Relaxed structures from a DFT study of these cases:
- an O vacancy with added 2 H near the interface of amorphous Al2O3 on amorphous InGaZn4O7
- an O vacancy near the interface of amorphous Al2O3 on amorphous InGaZn4O7

They can include metastable forms and reference structures, such as a clean host or a free molecule. Learned potentials proposed many of the starting structures, and made any amorphous part.

A periodic cell (Al52Ga11H2In11O154Zn44), relaxed in r2SCAN:
274
Lattice="11 0 0 0 11 0 0 0 25.5228" pbc="T T T"
O 2.235 0.261 0.101
Al 3.647 1.312 0.093
Zn 3.641 4.326 0.143
O 5.589 3.851 0.193
O 8.608 7.75 0.205
Zn 2.36 6.859 0.292
Zn 5.122 8.633 0.342
Al 10.68 4.599 0.435
Ga 6.677 0.482 0.476
Zn 10.559 7.878 0.542
O 7.015 9.705 0.559
In 7.56 5.791 0.675
O 3.244 8.754 0.797
Zn 8.67 2.238 1.411
O 6.008 7.195 1.401
O 3.023 5.566 1.477
O 4.02 1.841 1.737
O 10.477 1.512 1.769
O 6.913 1.306 2.103
O 7.821 3.907 2.07
In 7.761 8.429 2.119
O 10.837 4.497 2.225
O 0.876 7.595 2.159
In 5.777 3.154 2.287
Zn 4.498 6.509 2.397
Zn 1.376 5.71 2.595
O 8.599 6.54 2.568
Zn 2.407 8.852 2.621
Zn 10.742 10.861 2.718
O 9.573 9.326 2.945
Ga 3.074 0.927 3.051
Zn 0.34 2.732 3.13
O 1.703 10.632 3.06
O 4.921 4.853 3.312
In 8.969 4.783 3.641
Zn 10.527 7.693 3.605
O 3.828 7.885 3.645
O 6.984 9.573 3.647
Zn 6.325 0.596 3.849
O 2.176 2.403 3.803
O 4.414 10.961 3.849
O 5.54 2.492 4.375
Zn 5.314 8.92 4.448
O 1.99 5.45 4.456
In 3.463 3.821 4.631
Ga 8.687 10.015 4.586
O 10.228 3.317 4.72
O 10.315 0.159 4.751
Zn 5.778 5.723 4.829
O 0.96 8.376 4.919
O 9.981 6.287 5.02
Zn 2.637 7.284 5.095
Zn 1.081 10.338 5.086
O 7.707 0.433 5.347
O 7.6 4.99 5.292
O 6.378 7.359 5.566
Zn 4.297 0.457 5.732
In 0.406 4.8 5.731
O 8.958 8.627 5.775
Zn 9.464 1.583 5.88
Ga 8.158 6.849 5.894
O 4.661 4.64 6.082
O 2.43 0.182 6.206
In 6.473 3.218 6.174
O 5.143 9.739 6.203
In 10.771 7.951 6.641
O 1.848 3.555 6.657
O 3.285 7.73 6.85
Zn 6.696 10.798 6.91
O 5.409 1.443 7.029
Zn 1.541 1.633 7.005
O 8.214 2.438 7.146
Zn 5.355 8.14 7.243
O 0.605 6.135 7.419
Zn 2.769 9.571 7.459
O 10.726 1.481 7.581
O 0.776 9.41 7.642
O 8.767 6.893 7.72
Zn 4.688 5.101 7.963
O 6.262 4.031 8.2
Zn 2.365 6.781 8.226
Zn 9.709 2.859 8.527
Ga 1.98 3.826 8.51
O 5.584 6.75 8.536
O 6.797 9.64 8.455
Zn 4.25 1.179 8.559
Zn 0.04 10.864 8.645
Zn 7.005 2.333 8.774
Zn 7.296 5.631 8.831
O 2.587 2.119 8.892
Zn 10.254 5.708 8.901
O 3.866 10.296 8.918
O 3.126 5.108 9.123
In 8.388 8.509 9.143
O 8.797 4.476 9.314
O 0.409 3.998 9.424
O 9.509 10.171 9.72
O 5.688 1.415 9.925
O 2.421 7.707 9.864
O 8.572 2.055 10.078
Zn 5.713 10.243 10.072
O 10.424 7.154 10.188
O 1.179 0.006 10.256
O 7.507 7.084 10.391
Zn 5.497 7.306 10.385
In 2.847 9.628 10.68
Ga 8.559 0.396 10.858
In 2.159 1.728 10.972
Ga 1.064 7.283 10.993
Ga 8.416 3.705 11.073
Zn 3.45 5.141 11.193
O 6.595 3.943 11.316
O 4.763 8.868 11.258
Ga 5.419 2.5 11.369
Zn 0.399 4.428 11.37
Zn 10.802 10.03 11.385
O 7.137 10.448 11.396
O 3.719 3.222 11.541
Zn 8.964 6.945 11.676
O 3.49 0.342 11.81
O 9.589 4.971 11.814
O 4.893 6.184 11.95
O 1.683 5.816 12.041
O 1.175 8.813 11.994
O 9.8 0.453 12.212
O 0.734 2.691 12.167
O 9.333 8.661 12.541
Zn 6.448 5.354 12.719
O 8.436 2.677 12.863
Zn 4.66 7.886 12.993
Zn 7.683 9.56 13.008
O 5.636 1.671 13.133
Ga 10.165 2.037 13.124
Al 4.116 0.586 13.41
O 7.954 6.282 13.584
Zn 10.898 8.577 13.605
Zn 9.606 5.337 13.767
Zn 4.312 3.321 13.969
Al 1.965 6.137 13.986
O 2.975 7.609 13.988
Ga 7.109 2.479 14.112
Zn 1.567 2.757 14.093
O 6.263 8.341 14.103
O 2.769 4.525 14.181
O 0.169 6.71 14.199
O 3.173 1.731 14.256
O 10.512 3.811 14.333
O 6.197 4.144 14.3
O 4.179 10.048 14.345
O 0.11 1.389 14.514
O 1.092 9.677 14.638
O 7.262 10.568 14.639
Al 7.498 7.341 14.948
Al 2.724 9.071 14.932
Al 5.76 9.794 15.259
Al 0.36 0.023 15.478
O 7.78 1.895 15.755
O 8.938 7.962 15.754
O 1.778 6.008 15.936
Al 8.131 0.189 15.999
Al 5.909 4.815 16.033
Al 0.165 6.685 16.016
O 4.621 3.347 16.083
Al 10.717 3.77 16.054
Al 2.935 4.528 16.061
O 4.344 5.781 16.125
O 9.782 10.524 16.112
O 1.481 3.322 16.176
O 6.838 6.4 16.265
O 5.372 0.274 16.453
O 10.053 5.42 16.542
O 6.107 8.875 16.74
O 2.777 9.138 16.691
O 1.391 0.489 16.776
O 7.411 4.162 16.932
Al 4.916 1.891 17.024
Al 9.663 8.96 16.964
O 0.219 8.097 17.09
O 9.882 2.808 17.203
Al 1.729 2.077 17.409
Al 7.961 2.552 17.516
Al 8.528 5.379 17.529
Al 2.959 10.736 17.597
Al 3.673 6.233 17.694
O 7.691 10.92 17.699
O 3.371 1.509 17.751
O 3.046 4.595 17.922
Al 6.445 7.492 17.876
Al 5.956 10.251 18.016
Al 1.621 8.552 18.131
O 6.162 2.405 18.195
H 4.282 10.167 18.364
O 5.143 6.478 18.596
O 7.824 6.595 18.602
O 2.536 7.163 18.619
O 9.391 9.316 18.663
O 1.085 2.858 18.826
O 1.921 10.129 18.88
O 8.759 1.85 19.042
Al 10.196 2.992 19.085
O 9.18 4.508 19.052
Al 8.875 0.062 19.219
O 6.061 8.826 19.165
H 5.726 0.335 19.364
Al 2.447 3.985 19.44
Al 5.718 3.078 19.752
O 0.751 8.342 19.965
Al 9.997 8.422 20.043
O 3.919 3.138 20.098
O 6.513 4.645 20.134
O 1.24 5.179 20.101
O 10.477 0.117 20.215
Al 8.252 5.547 20.174
Al 5.289 5.902 20.265
Al 2.154 6.854 20.387
Al 1.077 10.23 20.433
O 9.443 6.871 20.492
Al 5.041 8.663 20.599
O 7.819 10.741 20.605
O 3.642 5.624 20.754
O 10.626 2.954 20.91
Al 6.241 0.382 20.976
O 3.304 8.314 20.997
O 1.707 0.788 21.072
O 5.84 2.077 21.185
O 5.886 7.204 21.283
Al 0.627 4.281 21.478
Al 10.951 1.33 21.61
O 9.535 9.051 21.648
O 5.214 10.08 21.594
Al 4.13 2.615 21.849
O 8.399 5.492 22.048
O 2.22 3.641 22.147
O 1.819 6.598 22.171
Al 9.05 7.246 22.207
Al 8.556 10.466 22.2
O 0.946 9.89 22.404
O 9.36 1.101 22.507
Al 3.329 5.327 22.596
Al 2.232 0.31 22.7
O 3.867 1.101 22.741
O 4.721 4.053 22.837
Al 2.938 8.079 22.773
O 6.887 0.33 22.924
O 10.825 4.739 23.001
Al 5.979 7.222 23.147
O 7.672 7.853 23.087
O 4.199 6.852 23.231
O 10.426 7.41 23.341
O 0.98 1.535 23.364
O 7.601 3.337 23.414
Al 8.99 4.545 23.376
Al 5.024 10.58 23.356
Al 7.998 1.62 23.522
Al 10.65 9.207 23.46
O 3.238 9.828 23.533
Al 0.817 6.311 23.704
Al 1.666 3.255 23.914
O 9.014 9.919 23.887
Al 6.069 4.162 24.002
O 5.765 8.901 24.048
O 2.313 5.086 24.148
O 6.517 5.839 24.232
O 1.912 7.847 24.251
Al 7.753 8.87 24.564
O 3.091 2.719 24.816
O 5.08 0.427 25.05
Al 2.143 9.534 25.081
O 9.097 4.732 25.154
O 0.315 9.524 25.162
O 8.081 1.415 25.253
O 0.48 3.225 25.274
Zn 0.523 1.26 25.49
O 0.378 6.137 25.492

A periodic cell (Al52Ga11H2In11O154Zn44, charge +2), relaxed in r2SCAN:
274
Lattice="11 0 0 0 11 0 0 0 25.5228" pbc="T T T"
Al 3.592 1.389 0.08
Zn 3.568 4.427 0.074
O 5.527 3.931 0.173
O 8.542 7.757 0.173
Zn 0.542 1.363 0.281
Al 10.648 4.589 0.387
Zn 2.194 7.001 0.43
Zn 5.067 8.642 0.391
Zn 10.482 7.892 0.534
Ga 6.619 0.502 0.555
O 6.964 9.727 0.578
In 7.526 5.799 0.683
O 3.19 8.86 0.804
O 5.981 7.2 1.406
Zn 8.611 2.28 1.512
O 2.974 5.619 1.45
O 3.944 1.891 1.729
O 10.414 1.553 1.885
O 7.751 3.962 2.088
O 0.869 7.598 2.108
In 7.728 8.437 2.132
O 6.85 1.363 2.151
O 10.832 4.474 2.171
In 5.69 3.202 2.3
Zn 4.451 6.523 2.397
O 8.642 6.57 2.535
Zn 1.348 5.684 2.612
Zn 2.366 8.904 2.677
Zn 10.734 10.873 2.825
O 9.54 9.342 2.948
O 1.677 10.685 3.023
Ga 3.045 0.956 3.08
Zn 0.333 2.772 3.207
O 4.869 4.885 3.332
In 8.945 4.819 3.648
Zn 10.505 7.699 3.572
O 3.798 7.908 3.633
O 6.95 9.582 3.653
O 2.159 2.433 3.831
O 4.405 10.973 3.818
Zn 6.306 0.616 3.873
O 5.461 2.512 4.404
O 1.958 5.459 4.462
Zn 5.259 8.965 4.451
Ga 8.647 10.011 4.602
O 10.2 3.362 4.734
In 3.435 3.841 4.69
O 10.286 0.151 4.8
Zn 5.742 5.767 4.838
O 0.948 8.375 4.857
O 9.968 6.304 5.019
Zn 2.621 7.286 5.093
O 7.673 0.437 5.349
O 7.569 5.026 5.281
Zn 1.009 10.315 5.285
O 6.367 7.401 5.563
Zn 4.324 0.561 5.688
In 0.386 4.822 5.759
O 8.941 8.636 5.791
Zn 9.445 1.579 5.898
Ga 8.139 6.866 5.907
O 4.662 4.678 6.102
O 2.475 0.263 6.171
In 6.465 3.255 6.177
O 5.051 9.771 6.216
In 10.767 7.942 6.614
O 1.872 3.586 6.655
O 3.295 7.719 6.838
Zn 6.656 10.802 6.905
O 5.43 1.469 7.039
Zn 1.545 1.667 6.988
O 8.221 2.473 7.124
Zn 5.385 8.153 7.237
O 0.609 6.162 7.43
O 0.811 9.519 7.417
Zn 2.899 9.61 7.366
O 10.743 1.491 7.574
O 8.783 6.89 7.719
Zn 4.708 5.124 7.979
O 6.268 4.033 8.213
Zn 2.378 6.799 8.226
O 6.785 9.611 8.413
Zn 9.731 2.874 8.501
Ga 2.011 3.836 8.51
O 5.626 6.759 8.526
Zn 4.257 1.182 8.551
Zn 0.088 10.848 8.608
Zn 7.018 2.331 8.756
Zn 7.325 5.619 8.828
O 2.615 2.138 8.92
Zn 10.274 5.72 8.932
O 3.882 10.301 8.915
O 3.147 5.122 9.139
In 8.377 8.503 9.124
O 8.823 4.47 9.305
O 0.431 4.005 9.398
O 9.563 10.127 9.673
O 5.716 1.376 9.907
O 2.392 7.721 9.861
O 8.604 2.033 10.038
Zn 5.723 10.226 10.045
O 10.453 7.154 10.232
O 1.195 10.968 10.235
O 7.552 7.073 10.396
Zn 5.553 7.296 10.373
In 2.872 9.611 10.665
Ga 8.597 0.364 10.777
In 2.172 1.692 10.97
Ga 1.092 7.266 11.039
Ga 8.468 3.671 11.054
Zn 3.496 5.122 11.164
O 4.79 8.849 11.236
O 6.644 3.875 11.302
Zn 0.466 4.383 11.339
O 7.209 10.361 11.316
Ga 5.463 2.441 11.357
Zn 10.829 9.994 11.375
O 3.779 3.205 11.624
Zn 9.006 6.945 11.686
O 3.484 0.31 11.822
O 9.666 4.91 11.783
O 4.955 6.138 11.918
O 1.726 5.777 12.04
O 1.2 8.807 12.042
O 9.785 0.395 12.18
O 0.765 2.655 12.163
Zn 6.489 5.278 12.686
O 9.388 8.608 12.693
O 8.478 2.638 12.861
Zn 4.73 7.836 12.938
Zn 7.778 9.625 12.984
O 5.673 1.56 13.086
Ga 10.202 1.969 13.093
Al 4.135 0.536 13.413
O 8.045 6.189 13.472
Zn 9.722 5.265 13.711
Zn 0.022 8.588 13.675
Zn 4.247 3.314 13.809
O 3.03 7.542 13.879
Ga 7.105 2.403 14.048
Al 2.017 6.091 13.961
Zn 1.58 2.685 14.144
O 6.341 8.305 14.069
O 6.143 4.03 14.243
O 2.727 4.47 14.242
O 0.247 6.662 14.243
O 3.227 1.69 14.293
O 4.228 9.985 14.337
O 0.197 1.258 14.418
O 10.545 3.728 14.367
O 7.22 10.589 14.626
Al 7.633 7.282 14.786
O 1.232 9.623 14.839
Al 2.853 8.931 14.934
Al 5.792 9.694 15.195
Al 0.374 0.003 15.545
O 7.769 1.902 15.737
O 8.926 7.88 15.823
Al 8.165 0.21 15.93
Al 5.864 4.689 15.945
O 1.887 6.061 16.034
O 6.83 6.272 15.969
O 9.728 10.433 15.965
O 4.572 3.271 16.128
Al 10.741 3.772 16.079
Al 2.999 4.459 16.127
O 4.395 5.733 16.055
Al 0.24 6.692 16.059
O 1.487 3.302 16.243
O 5.296 0.177 16.532
O 10.113 5.428 16.57
O 3.131 8.448 16.604
O 6.194 8.837 16.756
O 0.896 0.571 17.048
Al 4.778 1.8 17.045
O 7.321 4.14 17.015
Al 9.675 8.96 16.952
O 0.265 8.176 17.067
O 9.792 2.922 17.236
Al 3.43 6.557 17.368
Al 6.374 7.19 17.417
Al 1.588 2.044 17.492
Al 7.9 2.506 17.512
Al 8.574 5.301 17.522
O 7.723 0.024 17.683
Al 1.844 8.659 17.82
Al 6.099 10.273 17.837
O 3.25 1.551 17.931
O 3.092 4.769 17.93
O 6.078 2.246 18.237
O 7.704 6.587 18.411
O 4.977 6.816 18.43
O 2.356 7.221 18.642
O 9.422 9.45 18.671
O 1.058 2.97 18.892
O 2.041 10.033 18.856
O 8.753 1.916 19.08
Al 10.167 3.099 19.097
O 9.143 4.611 19.115
H 4.724 10.92 19.138
Al 3.131 0.345 19.21
Al 8.954 0.17 19.266
O 6.086 9.21 19.329
Al 2.454 4.212 19.439
H 6.929 8.776 19.54
Al 5.628 3.156 19.685
O 6.358 4.775 19.998
Al 5.131 6.068 20.036
O 3.85 3.152 20.08
O 1.102 5.291 20.09
Al 8.096 5.63 20.132
Al 9.947 8.519 20.066
O 0.656 8.363 20.206
O 10.631 0.252 20.297
Al 1.973 6.958 20.35
O 9.06 7.118 20.414
Al 1.122 10.101 20.498
O 3.541 5.669 20.635
O 7.791 10.876 20.633
Al 4.924 8.786 20.703
O 2.383 0.423 20.807
O 10.524 3.032 20.925
O 3.223 8.448 21.02
O 5.795 2.133 21.106
O 5.808 7.302 21.156
Al 6.308 0.518 21.301
Al 0.575 4.339 21.447
Al 10.752 1.457 21.685
O 9.527 9.191 21.666
O 5.214 10.196 21.666
Al 4.087 2.708 21.853
O 8.389 5.543 22.002
O 2.219 3.746 22.06
O 1.806 6.657 22.159
Al 8.976 7.311 22.192
Al 8.523 10.518 22.28
O 0.919 10.07 22.406
Al 3.276 5.38 22.525
Al 2.307 0.348 22.619
O 9.274 1.168 22.592
O 3.899 1.204 22.803
O 4.693 4.129 22.802
Al 2.901 8.095 22.792
O 1.05 1.653 22.946
O 6.873 0.417 23.019
O 10.794 4.78 22.983
O 7.596 7.972 23.015
O 4.183 6.884 23.147
Al 5.941 7.261 23.107
O 10.402 7.464 23.265
O 7.55 3.392 23.41
Al 8.95 4.602 23.356
Al 10.623 9.269 23.449
O 3.206 9.874 23.523
Al 4.947 10.593 23.466
Al 7.971 1.709 23.654
Al 0.797 6.351 23.694
Al 1.621 3.298 23.824
O 8.969 9.954 23.93
Al 6.019 4.238 23.993
O 2.26 5.114 24.092
O 5.703 8.928 24.07
O 6.515 5.904 24.178
O 1.893 7.881 24.259
Al 7.691 8.899 24.581
O 3.011 2.78 24.791
O 5.027 0.457 25.105
O 0.373 3.173 25.146
O 9.052 4.75 25.133
Al 2.084 9.591 25.075
O 0.269 9.526 25.151
O 8.028 1.459 25.35
O 2.149 0.354 25.51
O 0.312 6.15 25.451

A periodic cell (Al52Ga11H2In11O154Zn44, charge +2), relaxed in r2SCAN:
274
Lattice="11 0 0 0 11 0 0 0 25.5228" pbc="T T T"
Al 3.531 1.379 0.069
Zn 3.495 4.404 0.095
O 5.461 3.931 0.202
O 8.494 7.775 0.192
Zn 0.478 1.36 0.258
Al 10.574 4.59 0.395
Zn 2.15 6.975 0.431
Zn 5.014 8.653 0.394
Ga 6.555 0.501 0.545
Zn 10.427 7.893 0.588
O 6.902 9.727 0.58
In 7.473 5.813 0.697
O 3.134 8.851 0.81
O 5.932 7.212 1.412
Zn 8.564 2.272 1.49
O 2.928 5.609 1.473
O 3.899 1.88 1.719
O 10.369 1.547 1.884
O 6.806 1.355 2.144
O 7.715 3.948 2.1
O 0.835 7.59 2.137
In 7.686 8.444 2.136
O 10.779 4.469 2.184
In 5.653 3.193 2.301
Zn 4.414 6.513 2.397
O 8.582 6.568 2.546
Zn 1.301 5.676 2.621
Zn 2.338 8.89 2.68
Zn 10.707 10.868 2.811
O 9.515 9.338 2.952
O 1.651 10.675 3.046
Ga 3.022 0.95 3.08
Zn 0.308 2.761 3.2
O 4.852 4.883 3.339
In 8.927 4.811 3.639
Zn 10.485 7.707 3.599
O 3.78 7.906 3.638
O 6.931 9.579 3.671
O 2.135 2.429 3.835
O 4.388 10.962 3.807
Zn 6.296 0.597 3.86
O 5.415 2.496 4.414
O 1.942 5.455 4.464
Zn 5.227 8.972 4.453
Ga 8.641 10.012 4.606
O 10.195 3.359 4.744
In 3.422 3.84 4.693
O 10.287 0.145 4.801
Zn 5.74 5.776 4.829
O 0.944 8.376 4.871
O 9.95 6.303 5.019
Zn 2.611 7.275 5.095
Zn 1.033 10.323 5.247
O 7.668 0.446 5.338
O 7.56 5.019 5.279
O 6.376 7.399 5.573
Zn 4.342 0.597 5.667
In 0.375 4.822 5.759
O 8.945 8.644 5.801
Zn 9.454 1.582 5.881
Ga 8.149 6.865 5.904
O 4.665 4.68 6.098
O 2.493 0.27 6.152
In 6.467 3.261 6.164
O 5.043 9.785 6.22
O 1.88 3.581 6.645
In 10.774 7.967 6.629
O 3.327 7.71 6.824
Zn 1.541 1.664 6.949
Zn 6.659 10.805 6.896
O 5.45 1.477 7.04
O 8.241 2.486 7.1
Zn 5.407 8.16 7.236
Zn 2.942 9.616 7.337
O 0.628 6.175 7.414
O 0.858 9.513 7.437
O 10.763 1.477 7.579
O 8.803 6.895 7.72
Zn 4.749 5.153 7.957
O 6.297 4.041 8.21
Zn 2.394 6.806 8.205
O 6.804 9.625 8.411
Zn 4.278 1.171 8.544
Zn 9.755 2.869 8.478
Ga 2.053 3.821 8.496
O 5.666 6.773 8.541
Zn 0.138 10.842 8.628
Zn 7.05 2.325 8.723
Zn 7.362 5.62 8.824
O 2.646 2.131 8.937
Zn 10.319 5.725 8.92
O 3.912 10.296 8.907
O 3.181 5.122 9.111
In 8.395 8.517 9.118
O 8.872 4.474 9.288
O 0.481 4.019 9.387
O 9.611 10.11 9.675
O 5.758 1.371 9.886
O 2.47 7.71 9.852
O 8.632 2.027 10.002
Zn 5.773 10.243 10.064
O 10.524 7.158 10.216
O 1.218 10.95 10.277
O 7.609 7.074 10.402
Zn 5.613 7.312 10.387
In 2.917 9.615 10.656
Ga 8.648 0.364 10.757
In 2.208 1.683 10.98
Ga 8.534 3.684 11.028
Ga 1.155 7.277 11.015
Zn 3.595 5.15 11.082
O 4.835 8.861 11.24
Ga 5.521 2.467 11.311
O 6.698 3.908 11.274
Zn 0.551 4.399 11.312
O 7.29 10.32 11.316
Zn 10.861 9.952 11.431
O 3.846 3.244 11.614
Zn 9.084 6.943 11.673
O 3.545 0.317 11.801
O 9.763 4.931 11.76
O 4.995 6.16 11.946
O 1.839 5.804 12.04
O 1.296 8.773 12.074
O 9.82 0.404 12.173
O 0.848 2.697 12.174
Zn 6.551 5.292 12.68
O 9.534 8.601 12.686
O 8.56 2.687 12.752
Zn 4.799 7.884 12.947
O 5.763 1.535 12.995
Zn 7.908 9.614 12.996
Ga 10.264 1.984 13.069
Al 4.234 0.556 13.376
O 8.148 6.17 13.432
Zn 4.26 3.368 13.71
Zn 9.805 5.219 13.701
Zn 0.134 8.531 13.732
Ga 7.17 2.411 13.925
Al 2.159 6.134 13.865
O 6.457 8.252 14.028
O 3.186 7.562 14.071
O 3.31 1.735 14.224
Zn 1.63 2.672 14.194
O 6.13 3.997 14.207
O 0.31 1.21 14.323
O 0.442 6.598 14.343
O 4.355 9.997 14.295
O 10.568 3.658 14.376
O 2.854 4.575 14.364
O 7.324 10.537 14.662
Al 7.704 7.208 14.783
O 1.34 9.609 14.85
Al 2.978 9.041 15.01
Al 5.925 9.633 15.166
O 7.928 1.966 15.509
Al 0.454 10.998 15.5
Al 8.33 0.304 15.85
O 8.886 7.901 15.841
O 9.83 10.377 15.827
O 7.057 6.04 15.924
Al 5.975 4.48 15.974
Al 10.685 3.714 16.102
O 4.577 3.224 16.192
Al 3.057 4.407 16.22
Al 0.392 6.593 16.156
O 1.484 3.361 16.261
O 2.095 6.118 16.316
O 4.684 5.748 16.43
O 10.123 5.396 16.532
O 5.219 0.065 16.583
O 5.85 8.554 16.62
O 3.218 9.017 16.826
Al 9.69 8.977 16.909
O 0.96 0.638 16.969
O 0.283 8.153 17.027
Al 4.769 1.711 17.135
O 7.351 3.946 17.059
O 9.861 2.817 17.312
Al 6.06 6.857 17.255
Al 8.46 5.317 17.419
Al 1.543 2.115 17.529
O 8.09 0.465 17.571
Al 7.94 2.314 17.61
Al 4.816 9.667 17.596
Al 3.37 6.325 17.698
Al 1.75 8.73 17.876
O 3.195 1.559 17.992
O 3.1 4.608 18.076
O 6.014 2.173 18.322
O 7.447 6.472 18.355
O 4.841 6.863 18.622
O 9.383 9.494 18.605
O 2.298 7.303 18.695
O 1.649 10.092 18.912
O 1.038 2.947 18.992
O 9.147 4.718 19.04
H 4.151 10.518 18.986
H 6.549 8.771 19.084
Al 8.903 0.273 19.232
Al 2.814 0.353 19.22
Al 10.114 3.18 19.158
O 5.72 9.268 19.169
O 8.693 2.068 19.306
Al 2.423 4.147 19.636
Al 5.601 3.115 19.736
Al 9.79 8.543 20.021
O 6.29 4.747 20.063
O 1.037 5.327 20.092
Al 8.009 5.638 20.054
O 3.823 3.082 20.193
Al 5.087 6.048 20.17
O 0.498 8.323 20.273
O 10.522 0.297 20.361
Al 1.841 6.999 20.403
O 8.842 7.184 20.356
Al 0.923 10.088 20.604
O 7.743 10.841 20.588
O 3.475 5.616 20.69
Al 4.806 8.778 20.681
O 2.251 0.382 20.869
O 10.46 3.13 20.985
O 3.11 8.421 21.049
O 5.795 2.107 21.176
O 5.722 7.338 21.218
Al 6.273 0.466 21.253
Al 0.476 4.452 21.495
O 5.117 10.203 21.624
Al 10.66 1.538 21.702
O 9.445 9.181 21.658
Al 4.144 2.645 21.918
O 8.364 5.549 21.962
O 2.091 3.807 22.068
O 1.715 6.636 22.197
Al 8.889 7.331 22.157
Al 8.485 10.537 22.252
O 0.816 10.058 22.481
O 9.188 1.201 22.594
Al 3.187 5.357 22.569
Al 2.211 0.341 22.663
O 3.826 1.172 22.843
Al 2.828 8.079 22.824
O 4.617 4.105 22.857
O 6.808 0.383 22.996
O 0.97 1.665 22.97
O 10.708 4.824 23.047
Al 5.867 7.277 23.131
O 7.536 7.954 23.051
O 4.104 6.864 23.185
O 10.309 7.469 23.274
O 7.466 3.411 23.421
Al 8.86 4.634 23.359
Al 4.881 10.585 23.445
Al 10.537 9.257 23.504
O 3.134 9.853 23.534
Al 7.868 1.716 23.631
Al 0.697 6.363 23.731
Al 1.539 3.305 23.828
O 8.906 9.971 23.925
Al 5.953 4.247 24.03
O 2.185 5.113 24.14
O 5.628 8.935 24.067
O 6.452 5.91 24.196
O 1.806 7.878 24.284
Al 7.642 8.906 24.582
O 2.931 2.771 24.794
O 4.967 0.45 25.098
O 8.975 4.755 25.148
Al 2.014 9.579 25.091
O 0.299 3.176 25.16
O 0.196 9.52 25.204
O 7.947 1.469 25.331
O 2.085 0.346 25.503
O 0.239 6.158 25.492
